Relaxed crystal structures

Bi2MoO5 (Cmmm), relaxed in r2SCAN+rVV10:
{"group": "Cmmm", "cell": {"a": 3.766, "b": 12.507, "c": 5.624}, "sites": [["Bi", "4i", 0, 0.1243, 0], ["Mo", "2c", 0.5, 0, 0.5], ["O", "2d", 0, 0, 0.5], ["O", "8n", 0, 0.3934, 0.2544]]}

Bi2MoO5 (C2/m), relaxed in r2SCAN+rVV10:
{"group": "I2/m", "cell": {"a": 9.206, "b": 5.672, "c": 8.925, "beta": 89.13}, "sites": [["Bi", "4i", 0.1835, 0, 0.0896], ["Bi", "4i", 0.8753, 0.5, 0.1631], ["Mo", "4h", 0.5, 0.2895, 0], ["O", "4g", 0, 0.2554, 0], ["O", "8j", 0.2949, 0.254, 0.9318], ["O", "4i", 0.4405, 0, 0.14], ["O", "4i", 0.4564, 0.5, 0.1725]]}

Bi2MoO5 (Pca21), relaxed in r2SCAN+rVV10:
{"group": "Pca2_1", "cell": {"a": 5.382, "b": 32.45, "c": 5.376}, "sites": [["Bi", "4a", 0.485, 0.0395, 1.0218], ["Bi", "4a", 0.5166, 0.2066, 0.989], ["Bi", "4a", 0.0072, 0.2863, 1.0215], ["Bi", "4a", 0.4998, 0.4769, 0.0405], ["Mo", "4a", 0.0029, 0.1249, 0.0241], ["Mo", "4a", 0.4997, 0.3765, 0.0242], ["O", "4a", 0.2563, 0.9995, 0.2934], ["O", "4a", 0.0544, 0.0698, 0.093], ["O", "4a", 0.6968, 0.1185, 0.254], ["O", "4a", 0.2138, 0.135, 0.344], ["O", "4a", 0.569, 0.1825, 0.5814], ["O", "4a", 0.2443, 0.2503, 0.2766], ["O", "4a", 0.7474, 0.2511, 0.2793], ["O", "4a", 0.0037, 0.3224, 0.5355], ["O", "4a", 0.2485, 0.3855, 0.2796], ["O", "4a", 0.7512, 0.385, 0.2796]]}

Bi2MoO5 (Pc), relaxed in r2SCAN+rVV10:
{"group": "Pc", "cell": {"a": 40.381, "b": 5.473, "c": 5.511, "beta": 94.51}, "sites": [["Bi", "2a", 0.033, 0.2261, 0.02], ["Bi", "2a", 0.0778, 0.7463, 1.0957], ["Bi", "2a", 0.2227, 0.7297, 1.0695], ["Bi", "2a", 0.2853, 0.2287, 1.1067], ["Bi", "2a", 0.5108, 0.2299, -0.0115], ["Bi", "2a", 0.5733, 0.73, 0.02], ["Bi", "2a", 0.7114, 0.7719, 0.0896], ["Bi", "2a", 0.774, 0.2709, 0.1294], ["Bi", "2a", 0.9189, 0.2551, 0.1377], ["Bi", "2a", 0.9638, 0.7759, 0.2149], ["Mo", "2a", 0.1534, 0.2552, 0.023], ["Mo", "2a", 0.3542, 0.742, 0.1293], ["Mo", "2a", 0.442, 0.7421, -0.034], ["Mo", "2a", 0.6422, 0.2588, 0.0678], ["Mo", "2a", 0.8434, 0.7578, 0.1897], ["O", "2a", 0.111, 0.857, 0.4199], ["O", "2a", 0.1426, 0.5261, 0.1739], ["O", "2a", 0.1641, 1.0511, 0.2633], ["O", "2a", 0.1959, 0.3333, -0.0504], ["O", "2a", 0.2537, -0.01, 0.3097], ["O", "2a", 0.2542, 0.4892, 0.3087], ["O", "2a", 0.311, 0.8247, 0.0301], ["O", "2a", 0.3462, 0.4635, 0.2744], ["O", "2a", 0.3615, 0.9397, 0.3736], ["O", "2a", 0.3981, 0.3139, 0.5477], ["O", "2a", 0.4347, 0.9397, 0.7215], ["O", "2a", 0.45, 0.4634, 0.8209], ["O", "2a", 0.4852, 0.8246, 0.065], ["O", "2a", 0.5425, -0.0092, 0.7875], ["O", "2a", 0.5415, 0.4909, 0.7838], ["O", "2a", 0.5985, 0.3078, 0.1363], ["O", "2a", 0.6351, 1.0608, 0.8169], ["O", "2a", 0.6493, 0.5418, 0.9251], ["O", "2a", 0.6857, 0.8195, 0.6699], ["O", "2a", 0.7431, 1.01, 0.8878], ["O", "2a", 0.7424, 0.5105, 0.891], ["O", "2a", 0.8009, 0.339, 0.7423], ["O", "2a", 0.8328, 0.9776, 0.517], ["O", "2a", 0.8539, 0.5449, 0.9684], ["O", "2a", 0.8861, 0.8488, 0.3136]]}

Bi2MoO5 (Pca21), relaxed in r2SCAN+rVV10:
{"group": "Pca2_1", "cell": {"a": 5.407, "b": 33.329, "c": 5.398}, "sites": [["Bi", "4a", 0.4845, 0.0383, 1.0182], ["Bi", "4a", 0.5218, 0.2028, 0.989], ["Bi", "4a", 0.006, 0.2813, 1.0259], ["Bi", "4a", -0.0007, 0.4751, 0.0231], ["Mo", "4a", 0.0042, 0.1214, 0.0216], ["Mo", "4a", 0.4998, 0.3575, 0.0224], ["O", "4a", 0.2565, 0.9994, 0.2929], ["O", "4a", 0.0522, 0.0679, 0.0968], ["O", "4a", 0.6946, 0.1149, 0.2569], ["O", "4a", 0.2141, 0.1302, 0.3478], ["O", "4a", 0.5676, 0.1766, 0.5855], ["O", "4a", 0.2259, 0.2469, 0.2994], ["O", "4a", 0.7349, 0.2438, 0.2699], ["O", "4a", 0.4901, 0.4076, 0.0223], ["O", "4a", 0.2513, 0.3382, 0.2728], ["O", "4a", 0.7508, 0.3409, 0.2718]]}

Bi2MoO5 (P-1), relaxed in r2SCAN+rVV10:
{"group": "P-1", "cell": {"a": 6.6, "b": 4.311, "c": 11.111, "alpha": 79.11, "beta": 97.52, "gamma": 73.5}, "sites": [["Bi", "2i", 0.1991, 0.1266, 0.0806], ["Bi", "2i", 0.3379, 0.3493, 0.4379], ["Mo", "2i", 0.7513, 0.4814, 0.2473], ["O", "2i", 0.8926, 0.3165, 0.9605], ["O", "2i", 0.9824, 0.1637, 0.239], ["O", "2i", 0.6773, 0.8047, 0.1092], ["O", "2i", 0.8095, 0.6302, 0.3815], ["O", "2i", 0.5251, 0.3446, 0.2655]]}

Bi2MoO5 (P1), relaxed in r2SCAN+rVV10:
{"group": "P1", "cell": {"a": 40.346, "b": 5.465, "c": 5.502, "alpha": 89.89, "beta": 94.45, "gamma": 91.43}, "sites": [["Bi", "1a", 0.033, 0.297, 0.02], ["Bi", "1a", 0.0339, 0.8445, 0.5693], ["Bi", "1a", 0.0774, 0.8186, 0.1285], ["Bi", "1a", 0.0815, 0.3264, 0.6032], ["Bi", "1a", 0.2242, 0.8304, 0.0894], ["Bi", "1a", 0.2243, 0.3704, 0.5891], ["Bi", "1a", 0.287, 0.341, 0.1259], ["Bi", "1a", 0.2871, 0.8831, 0.6265], ["Bi", "1a", 0.513, 0.382, 1.008], ["Bi", "1a", 0.5131, 0.9216, 0.5084], ["Bi", "1a", 0.5757, 0.8936, 0.0392], ["Bi", "1a", 0.5757, 0.433, 0.5393], ["Bi", "1a", 0.7141, 0.9602, 0.1082], ["Bi", "1a", 0.714, 0.4168, 0.6076], ["Bi", "1a", 0.7769, 0.4706, 0.1473], ["Bi", "1a", 0.7769, 0.9296, 0.6477], ["Bi", "1a", 0.9232, 0.4743, 0.1466], ["Bi", "1a", 0.9198, 0.9641, 0.663], ["Bi", "1a", 0.9684, 0.9993, 0.2488], ["Bi", "1a", 0.9669, 0.445, 0.7057], ["Mo", "1a", 0.1546, 0.3434, 0.0437], ["Mo", "1a", 0.155, 0.8336, 0.5442], ["Mo", "1a", 0.3561, 0.8663, 0.1491], ["Mo", "1a", 0.3561, 0.3824, 0.649], ["Mo", "1a", 0.4441, 0.8815, 0.9854], ["Mo", "1a", 0.4441, 0.3974, 0.4853], ["Mo", "1a", 0.6447, 0.435, 0.0858], ["Mo", "1a", 0.6447, 0.9173, 0.5859], ["Mo", "1a", 0.8466, 0.9702, 0.2072], ["Mo", "1a", 0.8463, 0.4552, 0.7068], ["O", "1a", 0.1126, 0.9402, 0.4445], ["O", "1a", 0.1121, 0.2226, 0.9386], ["O", "1a", 0.1439, 0.6113, 0.1961], ["O", "1a", 0.144, 0.5587, 0.6942], ["O", "1a", 0.1654, 0.1402, 0.2845], ["O", "1a", 0.1658, 1.0379, 0.7859], ["O", "1a", 0.1972, 0.4298, 0.971], ["O", "1a", 0.1976, 0.7627, 0.4702], ["O", "1a", 0.2554, 0.0962, 0.33], ["O", "1a", 0.2554, 0.1161, 0.8299], ["O", "1a", 0.2559, 0.595, 0.3288], ["O", "1a", 0.2558, 0.6165, 0.829], ["O", "1a", 0.3128, 0.941, 0.0501], ["O", "1a", 0.3128, 0.2915, 0.5514], ["O", "1a", 0.3481, 0.5851, 0.2936], ["O", "1a", 0.3482, 0.6603, 0.7935], ["O", "1a", 0.3633, 0.0644, 0.3944], ["O", "1a", 0.3635, 0.1862, 0.8945], ["O", "1a", 0.4001, 0.4458, 0.5664], ["O", "1a", 0.4001, 0.8181, 0.068], ["O", "1a", 0.4367, 0.0777, 0.7399], ["O", "1a", 0.4369, 0.1994, 0.2398], ["O", "1a", 0.452, 0.6036, 0.8409], ["O", "1a", 0.4521, 0.6788, 0.3408], ["O", "1a", 0.4873, 0.972, 0.0829], ["O", "1a", 0.4873, 0.3231, 0.5841], ["O", "1a", 0.5448, 0.1489, 0.8063], ["O", "1a", 0.5448, 0.167, 0.3064], ["O", "1a", 0.5438, 0.6489, 0.8025], ["O", "1a", 0.5438, 0.6667, 0.3027], ["O", "1a", 0.6009, 0.4757, 0.1539], ["O", "1a", 0.6009, 0.8614, 0.6544], ["O", "1a", 0.6378, 0.2368, 0.8338], ["O", "1a", 0.6377, 0.1139, 0.3338], ["O", "1a", 0.6517, 0.7208, 0.9436], ["O", "1a", 0.6517, 0.6347, 0.4437], ["O", "1a", 0.6883, 1.0034, 0.6867], ["O", "1a", 0.6883, 0.3655, 0.1874], ["O", "1a", 0.7458, 0.2045, 0.9052], ["O", "1a", 0.7457, 0.1844, 0.4051], ["O", "1a", 0.7452, 0.7053, 0.9091], ["O", "1a", 0.7453, 0.6841, 0.4087], ["O", "1a", 0.8037, 0.5453, 0.7603], ["O", "1a", 0.8041, 0.8641, 0.2598], ["O", "1a", 0.8353, 0.1921, 0.5291], ["O", "1a", 0.8356, 0.2309, 0.0308], ["O", "1a", 0.8573, 0.7577, 0.9875], ["O", "1a", 0.8574, 0.6748, 0.4893], ["O", "1a", 0.8895, 0.0738, 0.3305], ["O", "1a", 0.8888, 0.3662, 0.8284]]}

Bi2MoO5 (P1), relaxed in r2SCAN+rVV10:
{"group": "P1", "cell": {"a": 41.535, "b": 5.428, "c": 5.451, "alpha": 90.13, "beta": 97.05, "gamma": 93.8}, "sites": [["Bi", "1a", 0.033, 0.297, 0.02], ["Bi", "1a", 0.0163, 0.6713, 0.491], ["Bi", "1a", 0.0904, 0.6873, 0.0249], ["Bi", "1a", 0.066, 0.1134, 0.5411], ["Bi", "1a", 0.2237, 0.8379, 0.0889], ["Bi", "1a", 0.2234, 0.3, 0.5912], ["Bi", "1a", 0.2854, 0.37, 0.1476], ["Bi", "1a", 0.2854, 0.8315, 0.6466], ["Bi", "1a", 0.5072, 0.4833, 0.1186], ["Bi", "1a", 0.5073, 0.9465, 0.619], ["Bi", "1a", 0.569, 0.0145, 0.1724], ["Bi", "1a", 0.569, 0.4782, 0.6724], ["Bi", "1a", 0.7048, 0.0453, 0.2883], ["Bi", "1a", 0.7048, 0.5846, 0.7894], ["Bi", "1a", 0.7665, 0.5779, 0.3499], ["Bi", "1a", 0.7669, 0.1156, 0.8475], ["Bi", "1a", 0.9242, 0.3013, 0.898], ["Bi", "1a", 0.8998, 0.7282, 0.4142], ["Bi", "1a", 0.9572, 0.1178, 0.4191], ["Bi", "1a", 0.9739, 0.7435, 0.9482], ["Mo", "1a", 0.1559, 0.275, 0.0261], ["Mo", "1a", 0.1551, 0.791, 0.526], ["Mo", "1a", 0.3532, 0.8936, 0.1989], ["Mo", "1a", 0.3532, 0.3769, 0.6986], ["Mo", "1a", 0.4395, 0.9384, 0.0678], ["Mo", "1a", 0.4395, 0.4218, 0.5677], ["Mo", "1a", 0.6369, 0.521, 0.2383], ["Mo", "1a", 0.6369, 0.0397, 0.7386], ["Mo", "1a", 0.8344, 0.1407, 0.4126], ["Mo", "1a", 0.8352, 0.6246, 0.9128], ["O", "1a", 0.1127, 0.6694, 0.3998], ["O", "1a", 0.1134, 0.364, 0.9305], ["O", "1a", 0.1651, 0.4744, 0.2832], ["O", "1a", 0.1635, 0.5939, 0.7797], ["O", "1a", 0.1476, 0.9843, 0.1626], ["O", "1a", 0.1454, 0.0622, 0.6701], ["O", "1a", 0.1983, 0.2363, 0.9667], ["O", "1a", 0.1976, 0.8789, 0.4783], ["O", "1a", 0.2546, 0.094, 0.3432], ["O", "1a", 0.2547, 0.0756, 0.8437], ["O", "1a", 0.2543, 0.5948, 0.3417], ["O", "1a", 0.2543, 0.5773, 0.8428], ["O", "1a", 0.3107, 0.79, 0.088], ["O", "1a", 0.3107, 0.4373, 0.5887], ["O", "1a", 0.3602, 0.7033, 0.4526], ["O", "1a", 0.3603, 0.5756, 0.9524], ["O", "1a", 0.3456, 0.1745, 0.3377], ["O", "1a", 0.3457, 0.0893, 0.8377], ["O", "1a", 0.3964, 0.345, 0.6326], ["O", "1a", 0.3964, 0.9703, 0.1338], ["O", "1a", 0.4471, 0.2262, 0.9288], ["O", "1a", 0.4472, 0.141, 0.4287], ["O", "1a", 0.4325, 0.7398, 0.8139], ["O", "1a", 0.4326, 0.6121, 0.3139], ["O", "1a", 0.4821, 0.8781, 0.1776], ["O", "1a", 0.4821, 0.525, 0.6786], ["O", "1a", 0.5378, 0.2381, 0.9211], ["O", "1a", 0.5377, 0.2218, 0.4212], ["O", "1a", 0.5384, 0.7386, 0.9251], ["O", "1a", 0.5385, 0.7222, 0.4253], ["O", "1a", 0.5937, 0.4547, 0.2889], ["O", "1a", 0.5937, 0.0614, 0.7891], ["O", "1a", 0.6433, 0.3314, 0.6012], ["O", "1a", 0.6433, 0.2347, 0.1012], ["O", "1a", 0.6305, 0.7116, 0.9779], ["O", "1a", 0.6305, 0.8413, 0.4781], ["O", "1a", 0.6798, 0.9857, 0.8523], ["O", "1a", 0.6797, 0.6183, 0.3523], ["O", "1a", 0.7356, 0.3212, 0.0962], ["O", "1a", 0.7356, 0.3407, 0.5958], ["O", "1a", 0.736, 0.8208, 0.0966], ["O", "1a", 0.736, 0.8386, 0.5954], ["O", "1a", 0.7926, 0.5368, 0.9602], ["O", "1a", 0.8251, 0.9413, 0.1556], ["O", "1a", 0.792, 0.1792, 0.472], ["O", "1a", 0.8426, 0.4314, 0.2762], ["O", "1a", 0.8775, 0.7461, 0.0391], ["O", "1a", 0.8268, 0.8218, 0.6591], ["O", "1a", 0.8769, 0.052, 0.5082], ["O", "1a", 0.8448, 0.3535, 0.7686]]}

Bi2MoO5 (P21/c), relaxed in r2SCAN+rVV10:
{"group": "P2_1/c", "cell": {"a": 32.441, "b": 5.379, "c": 5.378, "beta": 90.16}, "sites": [["Bi", "4e", 0.0231, 0.0001, 0.2507], ["Bi", "4e", 0.2134, 0.508, 0.2352], ["Bi", "4e", 0.2931, 0.0181, 0.2046], ["Bi", "4e", 0.4605, 0.5155, 0.7354], ["Mo", "4e", 0.1234, 0.5004, 0.7366], ["Mo", "4e", 0.3752, 0.0015, 0.7337], ["O", "4e", 0.1144, 0.7517, 0.9924], ["O", "4e", 0.1151, 0.2485, 0.9925], ["O", "4e", 0.1776, 0.5053, 0.7503], ["O", "4e", 0.2487, 0.2461, 0.4931], ["O", "4e", 0.2494, 0.7439, 0.4922], ["O", "4e", 0.3174, 0.0639, 0.8012], ["O", "4e", 0.365, 0.6996, 0.9662], ["O", "4e", 0.3822, 0.2159, 0.0511], ["O", "4e", 0.4301, 0.5668, 0.288], ["O", "4e", 0.4994, 0.249, 0.4966]]}
